Relaxed structures from a DFT study of these cases:
- interstitial Br in Rh (Fm-3m)
- a neutral Rh vacancy in Rh (Fm-3m)
- Br trapped at a vacancy in Rh (Fm-3m)
- Br migration by the interstitial mechanism in Rh (Fm-3m)

They can include metastable forms, forms that only their symmetry keeps from distorting, and reference structures, such as a clean host or a free molecule. Many lattices were held, and may come from another functional. Learned potentials proposed many of the starting structures, and made any amorphous part.

A supercell (1 Br and 108 Rh atoms), relaxed in r2SCAN:
109
Lattice="0 -11.4166 0 -11.4166 0 0 0 0 -11.4166" pbc="T T T"
Br -9.512 -9.515 -9.513
Rh -7.257 -9.515 -9.513
Rh -3.805 -9.514 -9.513
Rh -0.351 -9.514 -9.514
Rh -5.659 -7.551 -9.514
Rh -1.952 -7.551 -9.514
Rh -9.514 -7.26 -9.514
Rh -7.551 -5.66 -9.514
Rh -3.805 -5.695 -9.514
Rh -0.06 -5.659 -9.514
Rh -9.513 -3.806 -9.514
Rh -5.694 -3.807 -9.514
Rh -1.916 -3.806 -9.514
Rh -7.55 -1.953 -9.514
Rh -0.06 -1.952 -9.514
Rh -3.805 -1.917 -9.513
Rh -9.513 -0.353 -9.513
Rh -5.658 -0.061 -9.513
Rh -1.951 -0.061 -9.513
Rh -1.952 -9.515 -7.551
Rh -7.592 -7.593 -7.592
Rh -3.805 -7.597 -7.596
Rh -0.019 -7.592 -7.591
Rh -9.514 -5.66 -7.551
Rh -5.696 -5.697 -7.6
Rh -1.915 -5.696 -7.6
Rh -7.596 -3.806 -7.596
Rh -3.805 -3.806 -7.612
Rh -0.015 -3.806 -7.596
Rh -9.514 -1.953 -7.55
Rh -5.695 -1.916 -7.6
Rh -1.915 -1.916 -7.6
Rh -7.591 -0.021 -7.591
Rh -3.805 -0.016 -7.596
Rh -0.02 -0.021 -7.591
Rh -5.659 -9.515 -7.55
Rh -9.514 -9.515 -7.258
Rh -7.551 -9.515 -5.659
Rh -3.805 -9.515 -5.694
Rh -0.06 -9.514 -5.658
Rh -9.514 -7.552 -5.659
Rh -5.696 -7.601 -5.696
Rh -1.915 -7.601 -5.696
Rh -7.6 -5.696 -5.696
Rh -3.805 -5.703 -5.702
Rh -0.011 -5.697 -5.697
Rh -9.514 -3.806 -5.695
Rh -5.702 -3.806 -5.702
Rh -1.909 -3.807 -5.702
Rh -7.6 -1.916 -5.695
Rh -3.806 -1.91 -5.702
Rh -0.011 -1.916 -5.695
Rh -9.513 -0.061 -5.658
Rh -5.696 -0.012 -5.696
Rh -1.915 -0.012 -5.695
Rh -9.513 -9.514 -3.805
Rh -5.695 -9.515 -3.805
Rh -1.916 -9.514 -3.805
Rh -7.596 -7.597 -3.805
Rh -3.805 -7.613 -3.805
Rh -0.015 -7.597 -3.805
Rh -9.514 -5.696 -3.806
Rh -5.702 -5.703 -3.806
Rh -1.909 -5.702 -3.806
Rh -7.612 -3.806 -3.805
Rh -3.805 -3.806 -3.805
Rh 0 -3.806 -3.806
Rh -9.513 -1.917 -3.805
Rh -5.702 -1.91 -3.806
Rh -1.909 -1.91 -3.805
Rh -7.596 -0.016 -3.805
Rh -3.806 0 -3.806
Rh -0.015 -0.016 -3.805
Rh -7.551 -9.515 -1.951
Rh -0.06 -9.514 -1.951
Rh -9.514 -7.551 -1.952
Rh -9.513 -0.061 -1.951
Rh -3.805 -9.514 -1.916
Rh -5.696 -7.601 -1.915
Rh -1.916 -7.601 -1.916
Rh -7.6 -5.696 -1.915
Rh -3.806 -5.702 -1.909
Rh -0.011 -5.696 -1.916
Rh -9.514 -3.806 -1.916
Rh -5.702 -3.807 -1.909
Rh -1.909 -3.806 -1.909
Rh -7.6 -1.916 -1.916
Rh -3.805 -1.91 -1.909
Rh -0.011 -1.916 -1.915
Rh -5.695 -0.012 -1.915
Rh -1.915 -0.012 -1.915
Rh -9.513 -9.514 -0.351
Rh -5.658 -9.514 -0.06
Rh -1.951 -9.514 -0.06
Rh -9.513 -5.659 -0.06
Rh -9.513 -1.952 -0.06
Rh -7.591 -7.592 -0.019
Rh -3.806 -7.597 -0.015
Rh -0.02 -7.591 -0.02
Rh -5.697 -5.697 -0.011
Rh -1.916 -5.696 -0.011
Rh -7.596 -3.806 -0.015
Rh -3.806 -3.806 0
Rh -0.015 -3.806 -0.015
Rh -5.695 -1.916 -0.011
Rh -1.915 -1.916 -0.012
Rh -7.59 -0.021 -0.02
Rh -3.805 -0.016 -0.015
Rh -0.02 -0.021 -0.02

A supercell (1 Br and 107 Rh atoms), relaxed in r2SCAN:
108
Lattice="0 -11.4166 0 -11.4166 0 0 0 0 -11.4166" pbc="T T T"
Br -11.398 -11.409 -11.412
Rh -7.604 -9.509 -9.508
Rh -3.812 -9.509 -9.508
Rh -0.003 -9.474 -9.471
Rh -9.508 -7.605 -9.508
Rh -5.709 -7.61 -9.511
Rh -1.909 -7.605 -9.508
Rh -7.609 -5.709 -9.511
Rh -3.808 -5.71 -9.511
Rh 0 -5.709 -9.515
Rh -9.508 -3.813 -9.508
Rh -5.709 -3.808 -9.511
Rh -1.909 -3.814 -9.508
Rh -7.604 -1.909 -9.508
Rh -3.813 -1.91 -9.508
Rh -0.002 -1.947 -9.474
Rh -9.473 -0.002 -9.472
Rh -5.708 -0.001 -9.515
Rh -1.944 -0.003 -9.474
Rh -9.508 -9.509 -7.604
Rh -5.709 -9.511 -7.61
Rh -1.909 -9.509 -7.604
Rh -7.607 -7.608 -7.607
Rh -3.81 -7.608 -7.607
Rh 0 -7.601 -7.6
Rh -9.511 -5.709 -7.609
Rh -5.709 -5.709 -7.609
Rh -1.906 -5.71 -7.609
Rh -7.607 -3.811 -7.607
Rh -3.81 -3.811 -7.607
Rh 0 -3.818 -7.6
Rh -9.508 -1.91 -7.604
Rh -5.708 -1.907 -7.609
Rh -1.909 -1.91 -7.604
Rh -7.6 -0.001 -7.6
Rh -3.817 -0.001 -7.6
Rh 0 -0.001 -7.619
Rh -7.609 -9.511 -5.709
Rh -3.808 -9.511 -5.708
Rh 0 -9.516 -5.708
Rh -9.511 -7.61 -5.709
Rh -5.708 -7.61 -5.709
Rh -1.906 -7.61 -5.709
Rh -7.61 -5.709 -5.708
Rh -3.808 -5.709 -5.708
Rh 0 -5.709 -5.708
Rh -9.511 -3.808 -5.709
Rh -5.708 -3.809 -5.709
Rh -1.906 -3.809 -5.708
Rh -7.609 -1.907 -5.709
Rh -3.808 -1.907 -5.708
Rh 0 -1.903 -5.709
Rh -9.515 -0.001 -5.708
Rh -5.707 0 -5.708
Rh -1.903 -0.001 -5.709
Rh -9.508 -9.509 -3.813
Rh -5.709 -9.511 -3.808
Rh -1.909 -9.509 -3.813
Rh -7.607 -7.608 -3.81
Rh -3.81 -7.608 -3.81
Rh -0.001 -7.601 -3.817
Rh -9.511 -5.709 -3.808
Rh -5.709 -5.709 -3.808
Rh -1.906 -5.71 -3.808
Rh -7.607 -3.81 -3.81
Rh -3.81 -3.811 -3.809
Rh 0 -3.818 -3.817
Rh -9.508 -1.91 -3.813
Rh -5.709 -1.907 -3.808
Rh -1.909 -1.91 -3.813
Rh -7.599 -0.001 -3.817
Rh -3.817 -0.001 -3.817
Rh -0.001 -0.001 -3.797
Rh -7.605 -9.509 -1.908
Rh -3.812 -9.509 -1.909
Rh -0.001 -9.474 -1.946
Rh -9.508 -7.605 -1.909
Rh -5.709 -7.61 -1.906
Rh -1.909 -7.605 -1.908
Rh -7.609 -5.709 -1.906
Rh -3.808 -5.71 -1.907
Rh 0 -5.709 -1.902
Rh -9.508 -3.813 -1.909
Rh -5.709 -3.808 -1.906
Rh -1.909 -3.814 -1.91
Rh -7.604 -1.909 -1.909
Rh -3.813 -1.91 -1.909
Rh -0.002 -1.945 -1.944
Rh -9.474 -0.003 -1.946
Rh -5.708 -0.001 -1.902
Rh -1.943 -0.002 -1.943
Rh -9.472 -9.471 -0.001
Rh -5.708 -9.516 0
Rh -1.944 -9.476 0
Rh -7.599 -7.6 0
Rh -3.817 -7.601 0
Rh 0 -7.62 0
Rh -9.515 -5.709 0
Rh -5.707 -5.708 0
Rh -1.903 -5.709 0
Rh -7.6 -3.818 0
Rh -3.817 -3.818 0
Rh -0.001 -3.799 -0.001
Rh -9.473 -1.946 0
Rh -5.709 -1.903 0
Rh -1.943 -1.945 -0.001
Rh -7.62 -0.001 0
Rh -3.795 -0.002 0
